Relaxed structures: P-3m1 Ba5Ta4O15(0001) on P63/mmc WSe2(0001)

1 cell of Ba5Ta4O15(0001) on 3 of WSe2(0001), with [2-1-10] along [1-100]; the film is strained by −1.1% and −1.1% in the plane and +1.1% along its normal. The learned potential PET-MAD placed the film on the substrate, for up to three pairs of terminations. DFT then relaxed up to 6 Å on each side of the interface, with the rest of the substrate held and the rest of the film rigid, and the same atoms of each slab alone.

The interface (10 Ba, 30 O, 24 Se, 8 Ta and 12 W atoms), relaxed in r2SCAN+rVV10:
84
Lattice="0 5.7146 0 -4.949 -2.8573 0 0 0 61.44" pbc="T T F"
Se -4.942 0.946 6.732
Se -1.643 0.946 6.732
Se -3.293 3.803 6.732
W -4.945 -0.959 8.395
W -3.296 1.898 8.395
W -1.646 4.755 8.395
Se -4.945 0.945 10.056
Se -1.646 0.945 10.056
Se -3.295 3.802 10.056
Se -1.65 -0.952 13.372
Se -3.299 1.905 13.372
Se 0 1.905 13.372
W -3.299 -1.905 15.038
W -1.65 0.952 15.038
W 0 3.81 15.038
Se -1.65 -0.952 16.704
Se -3.299 1.905 16.704
Se 0 1.905 16.704
Se -3.299 -1.905 19.913
Se -1.65 0.952 19.913
Se 0 3.81 19.913
W -1.65 -0.952 21.58
W -3.299 1.905 21.58
W 0 1.905 21.58
Se -3.299 -1.905 23.246
Se -1.65 0.952 23.246
Se 0 3.81 23.246
Se -3.324 0 26.562
Se -0.025 -0.001 26.562
Se -1.675 2.858 26.563
W -1.675 -0.952 28.228
W -3.326 1.904 28.227
W -0.025 1.904 28.225
Se -3.317 0.004 29.893
Se -0.025 -0.008 29.893
Se -1.683 2.862 29.891
Ba -0.055 1.922 32.859
O -2.692 3.406 33.148
O -2.403 0.606 33.151
O -0.024 4.613 33.15
Ta -3.356 1.923 34.01
Ba -1.706 -0.934 35.194
O -4.227 -2.363 35.483
O -4.157 0.455 35.485
O -1.684 1.963 35.484
Ta -0.057 1.923 36.541
O -3.355 -0.935 37.763
O -0.881 0.493 37.762
Ba -3.357 1.924 37.763
O -0.881 3.352 37.763
Ta -1.708 -0.934 38.997
O -2.524 0.489 40.034
O -2.53 3.36 40.033
O -0.065 4.776 40.033
Ba -0.058 1.925 40.283
Ta -3.358 1.924 41.493
O -4.219 -2.401 42.363
O -4.129 0.482 42.362
O -1.723 1.974 42.36
Ba -1.709 -0.932 42.915
Ba -0.058 1.923 44.519
O -2.494 0.535 45.071
O -2.586 3.365 45.071
O -0.042 4.728 45.069
Ta -3.357 1.924 45.94
Ba -1.707 -0.933 47.15
O -4.188 -2.357 47.4
O -4.181 0.484 47.398
O -1.698 1.926 47.398
Ta -0.058 1.923 48.435
O -3.355 -0.935 49.67
O -0.881 0.493 49.669
Ba -3.357 1.924 49.67
O -0.881 3.352 49.67
Ta -1.708 -0.933 50.906
O -2.473 0.505 51.95
O -2.573 3.396 51.946
O -0.078 4.723 51.952
Ba -0.056 1.927 52.248
Ta -3.358 1.927 53.425
O -4.354 -2.503 54.286
O -3.968 0.417 54.281
O -1.742 2.143 54.281
Ba -1.708 -0.922 54.695

The strained slab of P-3m1 Ba5Ta4O15(0001) alone (10 Ba, 30 O and 8 Ta atoms), relaxed in r2SCAN+rVV10:
48
Lattice="0 5.7146 0 -4.949 -2.8573 0 0 0 35.84" pbc="T T F"
Ba -0.071 1.935 7.016
O -2.391 0.638 7.354
O -2.739 3.43 7.352
O -0.034 4.59 7.353
Ta -3.371 1.934 8.217
Ba -1.721 -0.924 9.396
O -4.249 -2.359 9.686
O -4.164 0.46 9.687
O -1.699 1.982 9.687
Ta -0.072 1.933 10.742
O -3.37 -0.926 11.966
O -0.896 0.503 11.966
Ba -3.371 1.933 11.967
O -0.895 3.361 11.966
Ta -1.722 -0.924 13.2
O -2.538 0.499 14.238
O -2.544 3.369 14.237
O -0.079 4.785 14.236
Ba -0.073 1.934 14.487
Ta -3.372 1.933 15.696
O -4.233 -2.392 16.566
O -4.143 0.492 16.565
O -1.737 1.983 16.564
Ba -1.723 -0.922 17.119
Ba -0.072 1.932 18.723
O -2.509 0.544 19.274
O -2.6 3.374 19.274
O -0.056 4.737 19.273
Ta -3.372 1.933 20.143
Ba -1.722 -0.924 21.354
O -4.203 -2.348 21.603
O -4.196 0.494 21.602
O -1.713 1.936 21.602
Ta -0.073 1.933 22.639
O -3.37 -0.926 23.873
O -0.896 0.503 23.873
Ba -3.371 1.933 23.874
O -0.895 3.361 23.873
Ta -1.723 -0.924 25.109
O -2.588 3.405 26.15
O -2.488 0.514 26.153
O -0.093 4.732 26.155
Ba -0.071 1.936 26.451
Ta -3.372 1.936 27.629
O -4.368 -2.494 28.49
O -3.983 0.426 28.484
O -1.757 2.152 28.484
Ba -1.723 -0.913 28.898
